Relaxed structures from a DFT study of F on O's site in amorphous In-Zn oxide (In:Zn = 1:3)

They can include metastable forms and reference structures, such as a clean host or a free molecule. Learned potentials proposed many of the starting structures, and made any amorphous part.

A periodic cell (FIn18O80Zn54, charge +1), relaxed in r2SCAN:
153
Lattice="12.3941 0 0 0 12.3941 0 0 0 12.3941" pbc="T T T"
Zn 8.088 9.934 0.004
Zn 9.243 0.739 0.329
Zn 10.469 7.449 0.383
Zn 1.343 8.338 0.449
O 10.015 9.309 0.377
O 8.763 2.813 0.694
Zn 8.889 4.802 0.659
O 0.7 4.721 0.845
Zn 1.558 11.954 0.949
O 8.2 11.643 0.961
O 0.642 1.409 1.149
O 6.921 5.009 1.204
O 4.799 11.436 1.236
O 12.238 11.091 1.31
Zn 6.505 12.329 1.336
O 5.706 1.771 1.419
O 7.066 8.989 1.395
In 6.477 7.053 1.518
O 12.149 7.705 1.488
O 10.07 5.906 1.632
O 3.26 4.539 1.69
Zn 3.02 6.655 1.937
In 1.491 3.112 2.044
Zn 7.114 3.147 2.01
O 2.505 8.754 1.991
Zn 3.986 0.865 2.062
O 10.117 0.889 2.233
In 11.308 9.527 2.213
Zn 10.272 2.776 2.317
In 12.181 5.766 2.438
Zn 3.648 10.268 2.355
Zn 11.922 0.3 2.474
O 2.592 11.916 2.624
O 4.839 6.707 2.771
O 11.969 3.537 2.97
Zn 4.703 4.648 2.952
Zn 8.074 9.129 2.969
Zn 8.918 12.033 3.063
O 2.85 2.05 3.225
O 6.989 0.095 3.338
O 8.812 3.589 3.335
O 1.62 6.317 3.385
O 7.827 7.15 3.352
O 9.674 10.161 3.356
In 9.16 5.62 3.615
Zn 1.651 8.328 3.702
O 6.009 3.398 3.775
O 4.629 9.836 4.021
Zn 6.101 10.974 4.026
O 12.262 9.014 4.115
O 0.01 0.152 4.346
Zn 6.506 1.647 4.325
O 11.112 5.767 4.336
Zn 2.084 0.355 4.375
Zn 4.775 7.84 4.357
Zn 3.401 3.045 4.769
O 7.413 9.747 4.808
Zn 11.976 3.93 4.902
O 4.151 4.82 4.936
Zn 0.242 10.665 5.065
Zn 8.892 3.133 5.212
Zn 11.437 7.52 5.218
O 2.948 8.028 5.187
O 9.272 12.275 5.24
Zn 7.695 7.371 5.315
O 1.493 3.858 5.381
In 2.284 5.883 5.385
Zn 6.04 4.497 5.508
In 9.432 10.106 5.535
O 7.968 5.202 5.615
O 2.069 11.104 5.614
F 5.829 0.085 5.665
Zn 3.524 9.87 5.715
O 9.576 7.938 5.784
O 3.248 1.467 5.94
O 10.677 2.82 5.866
O 7.481 2.125 5.982
O 5.906 7.622 6.017
In 11.117 0.647 6.076
O 0.52 6.902 6.302
Zn 7.881 0.119 6.465
O 11.223 10.757 6.476
Zn 6.446 9.509 6.585
O 0.594 0.812 7.085
In 1.692 2.544 7.063
O 4.871 10.524 7.118
In 4.454 0.345 7.308
O 3.08 6.178 7.362
O 8.204 9.726 7.41
Zn 4.975 6.63 7.473
Zn 1.811 7.858 7.502
Zn 1.663 11.429 7.487
O 5.954 4.839 7.581
In 8.082 5.194 7.746
Zn 10.584 3.284 7.84
Zn 11.824 6.317 7.823
Zn 9.266 8.119 7.799
Zn 7.359 2.083 7.934
O 0.246 3.863 7.993
O 10.231 5.296 8.164
O 2.402 9.504 8.199
O 10.519 1.246 8.252
O 7.515 12.336 8.314
O 5.524 1.795 8.412
Zn 11.233 10.1 8.36
O 11.026 8.16 8.545
O 8.559 3.337 8.641
O 2.959 3.139 8.65
Zn 4.309 9.561 8.715
O 3.016 12.285 8.725
Zn 12.232 0.56 8.927
In 2.093 5.134 8.925
O 8.134 6.961 8.923
O 0.968 6.886 9.041
O 5.177 7.82 9.027
O 0.365 11.113 8.986
In 4.928 3.728 9.118
Zn 8.151 10.569 9.174
Zn 9.738 0.271 9.8
Zn 0.021 3.209 9.78
O 10.017 10.726 9.756
Zn 6.517 0.581 9.926
Zn 9.655 6.111 9.944
Zn 6.893 7.973 10.086
O 3.883 5.332 10.242
Zn 12.148 7.839 10.184
In 1.851 10.313 10.197
O 0.774 1.508 10.296
In 2.854 1.177 10.408
O 1.114 4.553 10.662
O 3.827 9.559 10.711
O 7.273 9.744 10.652
O 8.218 1.063 10.779
In 8.751 3.05 10.803
O 6.194 3.416 10.795
In 4.13 7.407 10.879
O 4.965 0.463 10.972
O 10.939 3.206 11.116
O 8.5 5.101 11.159
O 11.046 6.54 11.183
O 0.424 9.247 11.345
O 10.752 0.174 11.576
Zn 6.511 5.122 11.582
O 2.392 11.793 11.623
Zn 11.883 4.878 11.744
O 6.032 6.985 11.723
Zn 11.068 10.617 11.653
O 3.304 2.643 11.827
Zn 4.361 11.151 11.782
Zn 12.012 1.563 11.927
Zn 5.2 2.215 12.018
In 2.684 4.672 12.027
O 2.704 6.888 12.325

A periodic cell (FIn18O80Zn54, charge +1), relaxed in HSE06:
153
Lattice="12.3941 0 0 0 12.3941 0 0 0 12.3941" pbc="T T T"
Zn 8.08 9.928 0.018
Zn 9.24 0.734 0.332
Zn 10.49 7.452 0.381
O 10.027 9.312 0.379
Zn 1.347 8.33 0.453
O 8.781 2.825 0.697
Zn 8.882 4.809 0.651
O 0.703 4.727 0.846
O 8.185 11.647 0.96
Zn 1.56 11.951 0.968
O 0.648 1.413 1.148
O 6.925 5.016 1.195
O 4.803 11.416 1.233
O 5.695 1.778 1.415
O 7.089 8.952 1.403
O 12.251 11.095 1.352
Zn 6.491 12.333 1.35
In 6.469 7.042 1.515
O 12.149 7.71 1.502
O 10.078 5.901 1.621
O 3.262 4.53 1.666
Zn 3.022 6.649 1.931
In 1.481 3.117 2.03
Zn 7.11 3.158 2.008
O 2.51 8.756 1.991
Zn 3.987 0.885 2.078
O 10.111 0.889 2.239
In 11.309 9.534 2.209
Zn 10.26 2.777 2.316
In 12.187 5.767 2.432
Zn 3.653 10.272 2.367
Zn 11.917 0.311 2.481
O 2.616 11.936 2.634
O 4.844 6.705 2.764
O 11.971 3.544 2.958
Zn 4.685 4.646 2.957
Zn 8.086 9.097 2.986
Zn 8.914 12.022 3.057
O 2.832 2.079 3.217
O 6.986 0.102 3.347
O 8.813 3.603 3.342
O 1.621 6.306 3.384
O 7.83 7.121 3.358
O 9.677 10.15 3.355
In 9.175 5.619 3.591
Zn 1.646 8.318 3.692
O 6.008 3.398 3.777
O 4.634 9.84 4.031
Zn 6.109 10.978 4.046
O 12.262 9.021 4.103
Zn 6.518 1.653 4.345
O 11.109 5.775 4.312
O 0.006 0.161 4.356
Zn 2.075 0.354 4.387
Zn 4.77 7.842 4.357
Zn 3.358 3.052 4.779
O 7.418 9.748 4.806
Zn 11.975 3.925 4.887
O 4.139 4.82 4.931
Zn 0.234 10.67 5.063
Zn 8.892 3.161 5.224
Zn 11.437 7.527 5.198
O 2.945 8.026 5.181
Zn 7.703 7.342 5.318
O 9.282 12.262 5.258
O 1.485 3.871 5.404
In 2.279 5.89 5.386
Zn 6.032 4.502 5.508
In 9.429 10.105 5.533
O 7.97 5.193 5.635
O 2.06 11.097 5.625
F 5.824 0.097 5.682
Zn 3.522 9.876 5.71
O 9.576 7.945 5.78
O 3.233 1.467 5.946
O 10.68 2.811 5.857
O 7.501 2.118 5.993
O 5.913 7.614 6.014
In 11.12 0.645 6.08
O 0.514 6.902 6.289
Zn 7.899 0.129 6.486
O 11.216 10.753 6.471
Zn 6.443 9.499 6.58
O 0.593 0.817 7.082
In 1.676 2.548 7.068
O 4.869 10.529 7.123
In 4.443 0.361 7.308
O 3.076 6.192 7.353
O 8.203 9.727 7.405
Zn 4.976 6.628 7.479
Zn 1.808 7.854 7.497
Zn 1.669 11.43 7.5
O 5.954 4.832 7.591
Zn 10.602 3.287 7.83
In 8.077 5.185 7.756
Zn 11.818 6.327 7.814
Zn 9.264 8.113 7.792
Zn 7.352 2.1 7.941
O 0.232 3.841 8.007
O 10.222 5.304 8.15
O 2.392 9.5 8.214
O 10.533 1.244 8.254
O 7.546 12.358 8.34
O 5.517 1.794 8.411
Zn 11.236 10.109 8.354
O 11.021 8.17 8.543
O 2.96 3.199 8.591
O 8.563 3.344 8.651
Zn 4.296 9.557 8.715
O 3.022 12.306 8.723
Zn 12.244 0.556 8.923
In 2.1 5.15 8.918
O 8.129 6.952 8.912
O 0.958 6.875 9.025
O 5.17 7.821 9.033
O 0.373 11.108 8.998
In 4.91 3.727 9.113
Zn 8.152 10.56 9.171
O 10.017 10.739 9.747
Zn 9.716 0.282 9.788
Zn 0.075 3.201 9.802
Zn 6.517 0.606 9.936
Zn 9.655 6.104 9.932
Zn 6.886 7.965 10.085
O 3.874 5.344 10.236
Zn 12.144 7.829 10.174
In 1.842 10.291 10.205
O 0.794 1.491 10.297
In 2.857 1.128 10.441
O 1.132 4.575 10.66
O 3.812 9.541 10.715
O 7.29 9.729 10.652
O 8.219 1.098 10.788
In 8.804 3.054 10.802
O 6.152 3.425 10.781
In 4.135 7.403 10.882
O 4.962 0.45 10.977
O 10.962 3.209 11.113
O 8.502 5.085 11.146
O 11.039 6.539 11.177
O 0.431 9.228 11.339
O 10.744 0.174 11.574
Zn 6.518 5.114 11.575
Zn 11.029 10.612 11.616
O 2.387 11.763 11.63
Zn 11.897 4.885 11.737
O 6.024 6.976 11.725
O 3.294 2.645 11.789
Zn 4.362 11.132 11.786
Zn 12.021 1.543 11.918
Zn 5.185 2.217 12.011
In 2.693 4.673 12.017
O 2.715 6.884 12.322

A periodic cell (FIn18O80Zn54, charge -1), relaxed in r2SCAN:
153
Lattice="12.3941 0 0 0 12.3941 0 0 0 12.3941" pbc="T T T"
Zn 8.088 9.923 0.014
Zn 9.236 0.732 0.302
Zn 10.466 7.447 0.393
Zn 1.336 8.32 0.446
O 10.017 9.306 0.392
O 8.788 2.834 0.708
Zn 8.897 4.813 0.671
O 0.688 4.74 0.845
O 8.198 11.634 0.947
Zn 1.541 11.976 0.874
O 0.617 1.423 1.113
O 6.949 5.021 1.222
O 12.204 11.091 1.248
O 4.788 11.406 1.259
O 5.713 1.731 1.427
O 7.083 8.99 1.415
Zn 6.501 12.3 1.391
In 6.496 7.056 1.548
O 12.141 7.711 1.497
O 3.26 4.527 1.671
O 10.068 5.913 1.655
Zn 3.017 6.64 1.926
In 1.45 3.122 2.031
Zn 7.114 3.118 2.015
O 2.492 8.727 1.984
Zn 3.997 0.807 2.2
O 10.138 0.876 2.206
In 11.302 9.544 2.222
Zn 10.26 2.77 2.281
Zn 3.604 10.271 2.371
Zn 11.949 0.293 2.468
In 12.162 5.77 2.452
O 2.474 11.875 2.572
O 4.833 6.688 2.763
O 11.935 3.546 2.965
Zn 4.699 4.635 2.963
Zn 8.065 9.153 3.007
Zn 8.941 12.033 3.032
O 2.742 2.051 3.218
O 7.1 0.084 3.377
O 8.822 3.557 3.35
O 1.616 6.298 3.375
O 7.855 7.159 3.35
O 9.683 10.202 3.392
O 6 3.376 3.688
In 9.142 5.582 3.654
Zn 1.64 8.313 3.698
O 4.633 9.784 3.978
F 4.675 0.344 4.123
O 12.261 9.02 4.108
Zn 6.039 11.037 4.07
O 12.339 0.149 4.358
Zn 2.089 0.347 4.366
Zn 6.319 1.567 4.352
O 11.102 5.774 4.354
Zn 4.775 7.82 4.354
Zn 3.352 3.032 4.75
O 7.39 9.767 4.802
Zn 11.938 3.917 4.908
O 4.159 4.773 4.951
Zn 0.215 10.681 5.072
Zn 8.844 2.967 5.179
Zn 11.418 7.543 5.226
O 2.933 8.008 5.173
Zn 7.7 7.332 5.323
O 1.446 3.877 5.387
In 2.292 5.866 5.378
Zn 6.09 4.286 5.541
O 9.104 12.344 5.48
O 7.968 5.271 5.606
In 9.37 10.178 5.58
O 2.048 11.095 5.589
Zn 3.517 9.872 5.66
O 9.573 7.989 5.779
O 10.624 2.808 5.871
O 3.198 1.522 5.97
O 7.204 2.423 5.955
O 5.903 7.595 5.997
In 11.044 0.63 6.141
O 0.519 6.917 6.289
Zn 7.39 12.316 6.427
O 11.2 10.761 6.481
Zn 6.439 9.453 6.562
O 4.859 10.423 7.042
In 4.677 0.398 7.116
O 0.567 0.821 7.081
In 1.69 2.547 7.076
O 3.084 6.197 7.351
O 8.171 9.7 7.438
Zn 4.991 6.609 7.459
Zn 1.822 7.867 7.479
Zn 1.763 11.517 7.472
O 5.958 4.851 7.611
In 8.08 5.174 7.723
Zn 11.849 6.295 7.808
Zn 9.28 8.111 7.785
Zn 7.451 1.995 7.864
Zn 10.583 3.295 7.853
O 0.247 3.887 7.991
O 10.238 5.304 8.156
O 2.41 9.497 8.214
O 10.554 1.289 8.305
Zn 11.271 10.108 8.362
O 7.71 12.384 8.412
O 5.614 1.824 8.505
O 11.042 8.165 8.531
O 2.986 3.179 8.635
O 8.566 3.327 8.633
O 3.17 12.363 8.577
Zn 4.322 9.562 8.689
Zn 12.246 0.558 8.946
In 2.129 5.145 8.924
O 8.146 6.948 8.907
O 0.979 6.884 9.029
O 5.187 7.811 9.024
O 0.418 11.128 8.954
In 4.976 3.719 9.159
Zn 8.187 10.543 9.196
Zn 9.68 0.274 9.764
Zn 0.048 3.217 9.774
O 10.059 10.717 9.769
Zn 6.538 0.582 9.925
Zn 9.663 6.107 9.931
Zn 6.902 7.949 10.069
O 3.91 5.346 10.247
Zn 12.15 7.833 10.168
In 1.857 10.277 10.184
In 2.93 1.168 10.298
O 0.828 1.525 10.276
O 1.125 4.576 10.661
O 3.847 9.561 10.706
O 7.306 9.704 10.659
In 8.723 3.067 10.802
O 8.221 1.081 10.854
O 6.242 3.427 10.86
In 4.146 7.416 10.881
O 4.991 0.435 10.985
O 10.945 3.226 11.095
O 8.516 5.123 11.168
O 11.046 6.551 11.183
O 0.435 9.227 11.337
O 10.755 0.191 11.539
Zn 6.52 5.14 11.616
O 2.395 11.801 11.555
O 3.361 2.665 11.702
Zn 11.886 4.884 11.736
O 6.04 6.998 11.742
Zn 11.068 10.639 11.672
Zn 4.355 11.156 11.802
Zn 12.01 1.578 11.883
Zn 5.214 2.176 12.037
In 2.708 4.658 12.012
O 2.706 6.882 12.313

A periodic cell (FIn18O80Zn54, charge -1), relaxed in HSE06:
153
Lattice="12.3941 0 0 0 12.3941 0 0 0 12.3941" pbc="T T T"
Zn 8.083 9.908 0.026
Zn 9.226 0.747 0.288
Zn 10.487 7.45 0.394
O 10.027 9.31 0.396
Zn 1.344 8.31 0.451
O 8.799 2.85 0.709
Zn 8.892 4.822 0.666
O 0.688 4.741 0.85
O 8.181 11.644 0.927
Zn 1.537 11.975 0.882
O 0.618 1.427 1.111
O 6.953 5.031 1.215
O 12.206 11.093 1.269
O 4.789 11.386 1.252
O 5.7 1.738 1.418
O 7.105 8.958 1.425
Zn 6.48 12.303 1.402
In 6.489 7.047 1.548
O 12.144 7.713 1.51
O 10.077 5.911 1.648
O 3.262 4.516 1.65
Zn 3.019 6.631 1.925
In 1.441 3.125 2.018
Zn 7.109 3.128 2.008
O 2.497 8.728 1.986
Zn 3.995 0.823 2.215
O 10.133 0.876 2.197
In 11.309 9.547 2.217
Zn 10.252 2.767 2.287
In 12.166 5.769 2.448
Zn 3.611 10.275 2.381
Zn 11.941 0.301 2.473
O 2.487 11.89 2.572
O 4.838 6.687 2.757
Zn 8.922 11.989 2.936
O 11.94 3.551 2.958
Zn 4.687 4.632 2.969
Zn 8.071 9.118 3.029
O 2.721 2.072 3.212
O 7.108 0.079 3.376
O 8.829 3.574 3.354
O 1.616 6.285 3.375
O 7.857 7.129 3.353
O 9.685 10.191 3.383
In 9.159 5.583 3.64
O 6.004 3.377 3.681
Zn 1.636 8.3 3.69
O 4.637 9.789 3.987
F 4.686 0.372 4.119
O 12.263 9.029 4.094
Zn 6.041 11.051 4.109
O 11.103 5.784 4.334
O 12.33 0.155 4.365
Zn 2.076 0.345 4.372
Zn 6.346 1.568 4.361
Zn 4.771 7.823 4.353
Zn 3.316 3.033 4.76
O 7.394 9.766 4.803
Zn 11.942 3.91 4.897
O 4.15 4.767 4.946
Zn 0.208 10.687 5.074
Zn 8.847 2.997 5.188
Zn 11.417 7.554 5.208
O 2.931 8 5.165
Zn 7.711 7.308 5.323
O 1.441 3.89 5.413
In 2.291 5.868 5.379
Zn 6.093 4.277 5.54
O 7.99 5.263 5.62
In 9.364 10.19 5.574
O 2.041 11.087 5.597
O 9.102 12.332 5.551
Zn 3.516 9.872 5.66
O 9.572 8.003 5.773
O 10.629 2.8 5.865
O 3.182 1.524 5.978
O 7.206 2.446 5.959
O 5.912 7.574 5.989
In 11.038 0.625 6.155
O 0.513 6.919 6.277
O 11.195 10.753 6.474
Zn 7.394 12.283 6.493
Zn 6.436 9.428 6.557
O 4.855 10.386 7.048
In 4.686 0.417 7.107
O 0.563 0.825 7.078
In 1.682 2.547 7.085
O 3.08 6.207 7.343
O 8.168 9.708 7.434
Zn 4.993 6.602 7.462
Zn 1.818 7.861 7.475
Zn 1.773 11.527 7.481
O 5.965 4.849 7.625
In 8.08 5.168 7.728
Zn 10.603 3.299 7.844
Zn 11.843 6.307 7.8
Zn 9.28 8.115 7.776
Zn 7.437 2.019 7.865
O 0.237 3.862 8.004
O 10.233 5.313 8.146
O 2.395 9.489 8.234
O 10.569 1.292 8.312
Zn 11.274 10.12 8.359
O 7.727 0.009 8.462
O 5.608 1.839 8.513
O 11.037 8.176 8.532
O 2.986 3.232 8.592
O 8.573 3.336 8.637
O 3.182 12.392 8.566
Zn 4.306 9.538 8.69
Zn 12.256 0.555 8.944
In 2.135 5.161 8.92
O 8.146 6.943 8.893
O 0.968 6.872 9.015
O 5.179 7.796 9.037
O 0.428 11.126 8.962
In 4.96 3.724 9.157
Zn 8.188 10.533 9.2
Zn 9.653 0.286 9.746
Zn 0.102 3.211 9.796
O 10.059 10.73 9.762
Zn 6.534 0.625 9.941
Zn 9.665 6.108 9.919
Zn 6.896 7.938 10.066
O 3.899 5.356 10.245
Zn 12.148 7.825 10.16
In 1.849 10.259 10.189
In 2.936 1.128 10.317
O 0.847 1.509 10.278
O 1.143 4.598 10.663
O 3.832 9.539 10.713
O 7.323 9.682 10.661
In 8.774 3.082 10.794
O 8.223 1.127 10.863
O 6.202 3.441 10.851
In 4.151 7.41 10.891
O 4.983 0.427 10.991
O 10.966 3.234 11.091
O 8.52 5.115 11.158
O 11.04 6.552 11.179
O 0.449 9.206 11.333
O 10.745 0.196 11.533
Zn 6.528 5.135 11.615
O 2.39 11.778 11.555
O 3.345 2.663 11.67
Zn 11.9 4.894 11.73
O 6.032 6.992 11.748
Zn 11.035 10.646 11.655
Zn 4.352 11.14 11.801
Zn 12.015 1.563 11.873
Zn 5.194 2.185 12.031
In 2.718 4.656 12.004
O 2.718 6.874 12.315
